Relaxed structures from a DFT study of SiBrCl2 adsorbed on Si-terminated tetragonal MoSi2(112)

They can include metastable forms and reference structures, such as a clean host or a free molecule. Learned potentials proposed many of the starting structures, and made any amorphous part.

A slab (BrCl2Mo24Si61), relaxed in rev-vdW-DF2 with the first 48 atoms held:
88
Lattice="12.8556 0 0 -3.222 9.6417 0 0 0 25" pbc="T T F"
Si 3.178 3.18 6
Si 9.606 3.18 6
Si -0.039 6.394 6
Si 6.389 6.394 6
Si 3.172 9.608 6
Si 9.6 9.608 6
Si 5.609 2.397 6.673
Si 12.036 2.397 6.673
Si 2.392 5.611 6.673
Si 8.82 5.611 6.673
Si -0.825 8.825 6.673
Si 5.603 8.825 6.673
Mo 1.581 1.583 7.321
Mo 8.009 1.583 7.321
Mo 4.793 4.797 7.321
Mo 11.22 4.797 7.321
Mo 1.576 8.011 7.321
Mo 8.004 8.011 7.321
Si 3.982 0.769 7.968
Si 10.41 0.769 7.968
Si 0.765 3.983 7.968
Si 7.193 3.983 7.968
Si 3.977 7.197 7.968
Si 10.404 7.197 7.968
Si 3.196 3.199 8.641
Si 9.624 3.199 8.641
Si -0.02 6.413 8.641
Si 6.407 6.413 8.641
Si 3.191 9.627 8.641
Si 9.619 9.627 8.641
Mo 5.597 2.385 9.289
Mo 12.024 2.385 9.289
Mo 2.38 5.599 9.289
Mo 8.808 5.599 9.289
Mo -0.836 8.813 9.289
Mo 5.591 8.813 9.289
Si 1.57 1.571 9.937
Si 7.997 1.571 9.937
Si 4.781 4.785 9.937
Si 11.209 4.785 9.937
Si 1.564 7.999 9.937
Si 7.992 7.999 9.937
Si 4 0.787 10.609
Si 10.428 0.787 10.609
Si 0.784 4.001 10.609
Si 7.212 4.001 10.609
Si 3.995 7.215 10.609
Si 10.423 7.215 10.609
Mo 3.19 3.19 11.262
Mo 9.613 3.195 11.261
Mo -0.029 6.403 11.264
Mo 6.402 6.405 11.265
Mo 3.184 9.618 11.266
Mo 9.621 9.614 11.257
Si 5.609 2.403 11.847
Si 12.042 2.403 11.843
Si 2.387 5.617 11.846
Si 8.816 5.619 11.846
Si -0.828 8.832 11.847
Si 5.607 8.828 11.851
Si 1.59 1.569 12.731
Si 8.027 1.565 12.739
Si 4.804 4.782 12.726
Si 11.228 4.781 12.724
Si 1.585 7.998 12.731
Si 8.006 8.011 12.747
Mo 10.451 0.8 13.136
Mo 4.026 0.806 13.17
Mo 0.805 4.019 13.174
Mo 7.235 4.024 13.177
Mo -2.415 7.231 13.168
Mo 4.011 7.229 13.16
Si 3.217 3.143 13.861
Si 9.646 3.128 13.868
Si -0.001 6.358 13.864
Si 6.407 6.377 13.859
Si 3.23 9.562 13.866
Si 9.63 9.574 13.866
Si -0.654 2.304 14.306
Si 5.829 2.294 14.315
Si 2.624 5.51 14.313
Si 9.035 5.505 14.315
Si -0.612 8.724 14.317
Si 5.814 8.722 14.414
Si 5.883 8.851 16.75
Cl 8.41 1.057 17.38
Br 8.02 8.647 17.404
Cl 4.783 7.397 17.723

A slab (BrCl2Mo24Si61), relaxed in rev-vdW-DF2 with the first 48 atoms held:
88
Lattice="12.8556 0 0 -3.222 9.6417 0 0 0 25" pbc="T T F"
Si 3.178 3.18 6
Si 9.606 3.18 6
Si -0.039 6.394 6
Si 6.389 6.394 6
Si 3.172 9.608 6
Si 9.6 9.608 6
Si 5.609 2.397 6.673
Si 12.036 2.397 6.673
Si 2.392 5.611 6.673
Si 8.82 5.611 6.673
Si -0.825 8.825 6.673
Si 5.603 8.825 6.673
Mo 1.581 1.583 7.321
Mo 8.009 1.583 7.321
Mo 4.793 4.797 7.321
Mo 11.22 4.797 7.321
Mo 1.576 8.011 7.321
Mo 8.004 8.011 7.321
Si 3.982 0.769 7.968
Si 10.41 0.769 7.968
Si 0.765 3.983 7.968
Si 7.193 3.983 7.968
Si 3.977 7.197 7.968
Si 10.404 7.197 7.968
Si 3.196 3.199 8.641
Si 9.624 3.199 8.641
Si -0.02 6.413 8.641
Si 6.407 6.413 8.641
Si 3.191 9.627 8.641
Si 9.619 9.627 8.641
Mo 5.597 2.385 9.289
Mo 12.024 2.385 9.289
Mo 2.38 5.599 9.289
Mo 8.808 5.599 9.289
Mo -0.836 8.813 9.289
Mo 5.591 8.813 9.289
Si 1.57 1.571 9.937
Si 7.997 1.571 9.937
Si 4.781 4.785 9.937
Si 11.209 4.785 9.937
Si 1.564 7.999 9.937
Si 7.992 7.999 9.937
Si 4 0.787 10.609
Si 10.428 0.787 10.609
Si 0.784 4.001 10.609
Si 7.212 4.001 10.609
Si 3.995 7.215 10.609
Si 10.423 7.215 10.609
Mo 3.187 3.187 11.266
Mo 9.6 3.193 11.299
Mo -0.031 6.397 11.26
Mo 6.408 6.381 11.272
Mo 3.185 9.626 11.266
Mo 9.61 9.614 11.269
Si 5.58 2.42 11.817
Si 8.809 5.642 11.846
Si -0.822 8.835 11.845
Si 12.035 2.39 11.863
Si 2.393 5.611 11.851
Si 5.619 8.811 11.865
Si -1.571 4.787 12.646
Si 8.033 1.547 12.688
Si 1.595 1.563 12.725
Si 1.572 7.975 12.712
Si 8.034 7.999 12.74
Si 4.783 4.773 12.754
Mo 4.02 0.8 13.173
Mo 10.454 0.798 13.179
Mo 0.807 4.022 13.174
Mo -2.382 7.243 13.165
Mo 4.021 7.226 13.154
Mo 7.224 4.04 13.294
Si 6.425 6.429 13.822
Si 3.211 9.485 13.841
Si 3.221 3.139 13.878
Si 9.637 3.069 13.889
Si 0.017 6.357 13.868
Si 9.648 9.551 13.876
Si 5.946 2.093 14.264
Si -0.515 2.242 14.344
Si 9.347 5.378 14.302
Si 2.621 5.506 14.342
Si -0.578 8.713 14.319
Si 5.811 8.739 14.387
Si 6.888 4.241 15.721
Cl 6.456 2.212 16.652
Cl 5.364 5.243 16.748
Br 8.723 4.938 17.017

A slab (BrCl2Mo24Si61), relaxed in rev-vdW-DF2 with the first 48 atoms held:
88
Lattice="12.8556 0 0 -3.222 9.6417 0 0 0 25" pbc="T T F"
Si 3.178 3.18 6
Si 9.606 3.18 6
Si -0.039 6.394 6
Si 6.389 6.394 6
Si 3.172 9.608 6
Si 9.6 9.608 6
Si 5.609 2.397 6.673
Si 12.036 2.397 6.673
Si 2.392 5.611 6.673
Si 8.82 5.611 6.673
Si -0.825 8.825 6.673
Si 5.603 8.825 6.673
Mo 1.581 1.583 7.321
Mo 8.009 1.583 7.321
Mo 4.793 4.797 7.321
Mo 11.22 4.797 7.321
Mo 1.576 8.011 7.321
Mo 8.004 8.011 7.321
Si 3.982 0.769 7.968
Si 10.41 0.769 7.968
Si 0.765 3.983 7.968
Si 7.193 3.983 7.968
Si 3.977 7.197 7.968
Si 10.404 7.197 7.968
Si 3.196 3.199 8.641
Si 9.624 3.199 8.641
Si -0.02 6.413 8.641
Si 6.407 6.413 8.641
Si 3.191 9.627 8.641
Si 9.619 9.627 8.641
Mo 5.597 2.385 9.289
Mo 12.024 2.385 9.289
Mo 2.38 5.599 9.289
Mo 8.808 5.599 9.289
Mo -0.836 8.813 9.289
Mo 5.591 8.813 9.289
Si 1.57 1.571 9.937
Si 7.997 1.571 9.937
Si 4.781 4.785 9.937
Si 11.209 4.785 9.937
Si 1.564 7.999 9.937
Si 7.992 7.999 9.937
Si 4 0.787 10.609
Si 10.428 0.787 10.609
Si 0.784 4.001 10.609
Si 7.212 4.001 10.609
Si 3.995 7.215 10.609
Si 10.423 7.215 10.609
Mo 3.187 3.189 11.264
Mo 9.618 3.191 11.265
Mo -0.018 6.401 11.257
Mo 6.401 6.404 11.265
Mo 3.185 9.617 11.262
Mo 9.608 9.623 11.261
Si 5.604 2.403 11.847
Si 12.032 2.405 11.846
Si 2.388 5.618 11.848
Si -0.82 8.831 11.843
Si 5.604 8.831 11.847
Si 8.824 5.614 11.851
Si 1.589 1.567 12.724
Si 8.02 1.568 12.726
Si 4.801 4.784 12.731
Si 11.222 4.797 12.747
Si 1.585 7.997 12.731
Si 8.022 7.992 12.738
Mo -2.41 7.228 13.136
Mo 4.022 0.805 13.174
Mo 10.451 0.809 13.176
Mo 0.801 4.018 13.169
Mo 7.228 4.015 13.16
Mo 4.021 7.233 13.17
Si 3.215 3.144 13.863
Si 9.623 3.162 13.859
Si 6.446 6.348 13.865
Si -0.009 6.359 13.866
Si 3.212 9.571 13.861
Si 9.64 9.555 13.868
Si -0.603 2.289 14.315
Si 5.841 2.297 14.314
Si 2.603 5.511 14.317
Si -0.658 8.73 14.306
Si 5.824 8.721 14.315
Si 9.032 5.506 14.414
Si 9.101 5.628 16.75
Br -1.613 5.458 17.4
Cl 8.374 7.46 17.392
Cl 8.03 4.149 17.716

A slab (BrCl2Mo24Si61), relaxed in rev-vdW-DF2 with the first 48 atoms held:
88
Lattice="12.8556 0 0 -3.222 9.6417 0 0 0 25" pbc="T T F"
Si 3.178 3.18 6
Si 9.606 3.18 6
Si -0.039 6.394 6
Si 6.389 6.394 6
Si 3.172 9.608 6
Si 9.6 9.608 6
Si 5.609 2.397 6.673
Si 12.036 2.397 6.673
Si 2.392 5.611 6.673
Si 8.82 5.611 6.673
Si -0.825 8.825 6.673
Si 5.603 8.825 6.673
Mo 1.581 1.583 7.321
Mo 8.009 1.583 7.321
Mo 4.793 4.797 7.321
Mo 11.22 4.797 7.321
Mo 1.576 8.011 7.321
Mo 8.004 8.011 7.321
Si 3.982 0.769 7.968
Si 10.41 0.769 7.968
Si 0.765 3.983 7.968
Si 7.193 3.983 7.968
Si 3.977 7.197 7.968
Si 10.404 7.197 7.968
Si 3.196 3.199 8.641
Si 9.624 3.199 8.641
Si -0.02 6.413 8.641
Si 6.407 6.413 8.641
Si 3.191 9.627 8.641
Si 9.619 9.627 8.641
Mo 5.597 2.385 9.289
Mo 12.024 2.385 9.289
Mo 2.38 5.599 9.289
Mo 8.808 5.599 9.289
Mo -0.836 8.813 9.289
Mo 5.591 8.813 9.289
Si 1.57 1.571 9.937
Si 7.997 1.571 9.937
Si 4.781 4.785 9.937
Si 11.209 4.785 9.937
Si 1.564 7.999 9.937
Si 7.992 7.999 9.937
Si 4 0.787 10.609
Si 10.428 0.787 10.609
Si 0.784 4.001 10.609
Si 7.212 4.001 10.609
Si 3.995 7.215 10.609
Si 10.423 7.215 10.609
Mo 3.186 3.195 11.261
Mo 9.618 3.19 11.262
Mo -0.026 6.405 11.266
Mo 6.398 6.403 11.264
Mo 3.193 9.614 11.257
Mo 9.611 9.617 11.264
Si 5.614 2.403 11.844
Si 12.037 2.403 11.846
Si 2.388 5.619 11.847
Si 8.815 5.617 11.847
Si 5.599 8.833 11.847
Si -0.821 8.829 11.851
Si 1.599 1.564 12.74
Si 8.018 1.569 12.732
Si 4.8 4.78 12.723
Si 11.232 4.782 12.726
Si 1.578 8.011 12.746
Si 8.013 7.997 12.729
Mo 4.023 0.8 13.136
Mo 10.454 0.806 13.17
Mo 0.807 4.023 13.176
Mo 7.233 4.019 13.174
Mo -2.417 7.229 13.16
Mo 4.013 7.231 13.17
Si 3.216 3.126 13.87
Si 9.645 3.143 13.862
Si -0.022 6.375 13.86
Si 6.427 6.356 13.864
Si 3.204 9.574 13.864
Si 9.658 9.562 13.863
Si -0.593 2.289 14.314
Si 5.773 2.304 14.306
Si 2.611 5.5 14.315
Si 9.054 5.509 14.314
Si 5.821 8.721 14.316
Si -0.611 8.718 14.413
Si -0.562 8.872 16.749
Br 1.814 1.21 17.387
Cl 1.407 8.781 17.392
Cl -1.599 7.377 17.728
